Relaxed crystal structures

EuCo2Ga3 (Cmcm), relaxed in PBE:
{"group": "Cmcm", "cell": {"a": 9.873, "b": 7.709, "c": 5.274}, "sites": [["Eu", "4c", 0, 0.1544, 0.25], ["Co", "8e", 0.2967, 0, 0], ["Ga", "4c", 0, 0.5515, 0.25], ["Ga", "8g", 0.1936, 0.7792, 0.25]]}

TiMnCo2Sb2 (P-4m2), relaxed in PBE:
{"group": "P-4m2", "cell": {"a": 4.159, "c": 5.858}, "sites": [["Ti", "1a", 0, 0, 0], ["Mn", "1c", 0.5, 0.5, 0.5], ["Sb", "1b", 0.5, 0.5, 0], ["Sb", "1d", 0, 0, 0.5], ["Co", "2g", 0, 0.5, 0.2453]]}

LiVCoGe (F-43m), relaxed in PBE:
{"group": "F-43m", "cell": {"a": 5.761}, "sites": [["Co", "4c", 0.25, 0.25, 0.25], ["V", "4a", 0, 0, 0], ["Ge", "4b", 0.5, 0.5, 0.5], ["Li", "4d", 0.75, 0.75, 0.75]]}

LiMnCoSi (F-43m), relaxed in PBE:
{"group": "F-43m", "cell": {"a": 5.631}, "sites": [["Co", "4c", 0.25, 0.25, 0.25], ["Mn", "4a", 0, 0, 0], ["Si", "4b", 0.5, 0.5, 0.5], ["Li", "4d", 0.75, 0.75, 0.75]]}

Ti2Co2SnSb (I-42d), relaxed in PBE:
{"group": "I-42d", "cell": {"a": 5.923, "c": 11.841}, "sites": [["Sn", "4a", 0, 0, 0], ["Sb", "4b", 0, 0, 0.5], ["Ti", "8c", 0, 0, 0.25], ["Co", "8d", 0.2547, 0.25, 0.125]]}

TaVCo2Sb2 (I-42d), relaxed in PBE:
{"group": "I-42d", "cell": {"a": 5.933, "c": 11.793}, "sites": [["Ta", "4a", 0, 0, 0], ["V", "4b", 0, 0, 0.5], ["Sb", "8c", 0, 0, 0.2564], ["Co", "8d", 0.2334, 0.25, 0.125]]}

NbCrCo2Sb2 (I-42d), relaxed in PBE:
{"group": "I-42d", "cell": {"a": 5.933, "c": 11.82}, "sites": [["Nb", "4a", 0, 0, 0], ["Cr", "4b", 0, 0, 0.5], ["Sb", "8c", 0, 0, 0.2566], ["Co", "8d", 0.2322, 0.25, 0.125]]}

NbVCo2Sb2 (I-42d), relaxed in PBE:
{"group": "I-42d", "cell": {"a": 5.93, "c": 11.8}, "sites": [["Nb", "4a", 0, 0, 0], ["V", "4b", 0, 0, 0.5], ["Sb", "8c", 0, 0, 0.2562], ["Co", "8d", 0.2352, 0.25, 0.125]]}
